Relaxed surfaces of YC2 (I4/mmm)

Miller indices refer to the conventional cell with roughly a = 3.7 Å, c = 6.2 Å. A slab's termination, or an adsorbate's site, needn't be the most stable one. Unless it was free, the lattice is the bulk crystal's, which may come from another functional.

A (100) slab (32 C and 16 Y atoms), relaxed in r2SCAN:
48
Lattice="6.1855 0 0 0 7.351 0 0 0 30.0021" pbc="T T F"
C 2.456 0 7.593
C 3.73 0 7.593
Y 0 0 7.94
C 0.65 1.824 9.469
C 5.536 1.824 9.469
C 0.65 5.527 9.469
C 5.536 5.527 9.469
Y 3.093 1.699 9.587
Y 3.093 5.652 9.587
Y 0 3.676 11.122
C 2.448 3.676 11.271
C 3.738 3.676 11.271
Y 0 0 11.394
C 2.436 0 11.378
C 3.749 0 11.378
Y 3.093 1.826 13.185
C 0.643 1.859 13.157
C 5.542 1.859 13.157
C 0.643 5.492 13.157
Y 3.093 5.525 13.185
C 5.542 5.492 13.157
Y 0 0 15.037
C 2.445 0 15.011
C 3.741 0 15.011
Y 0 3.676 14.966
C 2.445 3.676 14.991
C 3.741 3.676 14.991
C 0.643 1.816 16.845
Y 3.093 1.85 16.817
C 5.542 1.816 16.845
C 0.643 5.535 16.845
Y 3.093 5.501 16.817
C 5.542 5.535 16.845
Y 0 3.676 18.608
C 2.436 3.676 18.624
C 3.749 3.676 18.624
C 2.448 0 18.731
C 3.738 0 18.731
Y 0 0 18.88
Y 3.093 1.977 20.415
Y 3.093 5.374 20.415
C 0.65 1.851 20.533
C 5.536 1.851 20.533
C 0.65 5.5 20.533
C 5.536 5.5 20.533
Y 0 3.676 22.062
C 2.456 3.676 22.409
C 3.73 3.676 22.409

A (211) slab (20 C and 10 Y atoms), relaxed in r2SCAN with the first 12 atoms held:
30
Lattice="4.0398 0 0 -0.9763 6.5104 0 0 0 30.5577" pbc="T T F"
C 0.897 5.878 12.416
C 2.863 0.131 12.748
Y 0.696 1.574 13.376
C 2.569 3.017 14.004
C -0.481 3.779 14.336
Y 1.391 5.222 14.965
C 0.201 0.155 15.593
C 1.191 0.917 15.925
Y 3.063 2.36 16.553
C 0.897 3.803 17.182
C 1.886 4.566 17.514
Y -0.281 6.009 18.142
C 2.82 2.894 7.265
C 2.44 2.003 8.061
Y 0.666 3.679 8.548
C 2.512 5.118 9.269
C -0.513 5.81 9.589
Y 2.371 0.779 10.151
C 0.204 2.242 10.754
C 1.181 3 11.141
Y 3.056 4.405 11.809
C 2.567 0.942 18.762
C 3.558 1.712 19.088
Y 1.412 3.148 19.69
C 3.263 4.612 20.329
C 0.207 5.351 20.747
Y 2.974 0.41 21.297
C 0.838 1.712 21.953
C 1.842 2.505 22.239
Y -0.323 3.757 22.653

A (111) slab (20 C and 10 Y atoms), relaxed in r2SCAN:
30
Lattice="5.198 0 0 -2.599 6.7093 0 0 0 26.5831" pbc="T T F"
C 0 2.35 7.63
C 0 3.56 8.03
Y 2.599 2.985 8.11
C 2.599 5.131 8.92
Y 0 5.706 9.211
C 2.599 6.301 9.442
C 2.599 1.269 9.951
Y 0 1.849 10.278
C 2.599 2.454 10.534
C 0 4.112 11.242
Y 2.599 4.637 11.521
C 0 5.293 11.766
C 0 0.236 12.43
Y 2.599 0.879 12.619
C 0 1.435 12.905
C 2.599 3.092 13.678
Y 0 3.648 13.964
C 2.599 4.291 14.153
C 0 5.943 14.817
Y 2.599 6.599 15.062
C 2.599 0.415 15.341
C 0 2.073 16.049
Y 2.599 2.677 16.305
C 0 3.258 16.632
C 2.599 4.935 17.141
Y 0 5.53 17.372
C 2.599 6.105 17.664
Y 0 1.542 18.473
C 2.599 0.967 18.553
C 2.599 2.177 18.953

A (105) slab (40 C and 20 Y atoms), relaxed in r2SCAN:
60
Lattice="7.351 0 0 -1.8378 9.6953 0 0 0 27.0775" pbc="T T F"
C 7.182 0.563 7.74
C 3.86 0.527 7.768
Y 5.508 2.338 7.87
C 5.545 6.9 8.815
C 0.007 1.084 8.897
C 3.684 1.072 8.915
C 1.835 6.917 8.893
Y 0 8.994 8.948
Y 3.706 8.741 8.959
C 5.518 3.481 9.853
C 1.843 3.681 10.042
C 5.557 7.349 10.038
Y -0.02 5.497 10.141
C 1.815 7.37 10.099
Y 3.716 5.469 10.159
Y -0.041 2.009 11.138
Y 3.727 2.005 11.147
C 5.522 3.919 11.116
C 3.689 9.663 11.135
C 1.839 0.055 11.183
C 1.844 3.934 11.297
Y 5.511 8.18 12.311
C 5.521 0.427 12.351
C 1.836 0.462 12.404
C 0.007 6.248 12.37
C 3.676 6.241 12.367
Y 1.852 8.201 12.397
Y 5.509 4.677 13.401
C -0.004 2.742 13.486
C 3.681 2.737 13.491
C 0.004 6.661 13.592
C 3.671 6.666 13.587
Y 1.842 4.726 13.676
Y 5.499 1.202 14.68
C -0.007 3.155 14.707
C 3.675 3.162 14.711
C 5.515 8.941 14.673
C 1.83 8.976 14.727
Y 1.84 1.223 14.767
C 5.507 5.469 15.781
Y 0.041 7.394 15.939
Y 3.624 7.398 15.931
C 5.512 9.348 15.894
C 1.824 9.436 15.942
C 1.829 5.484 15.961
Y 0.02 3.906 16.936
Y 3.635 3.934 16.919
C 5.536 2.033 16.978
C 1.794 2.054 17.04
C 5.508 5.722 17.035
C 1.833 5.922 17.224
Y 0 0.409 18.129
Y 3.645 0.662 18.119
C 5.516 2.486 18.185
C -0.007 8.319 18.18
C 3.667 8.331 18.162
C 1.806 2.503 18.262
Y 1.843 7.065 19.207
C 0.169 8.84 19.337
C 3.491 8.876 19.309
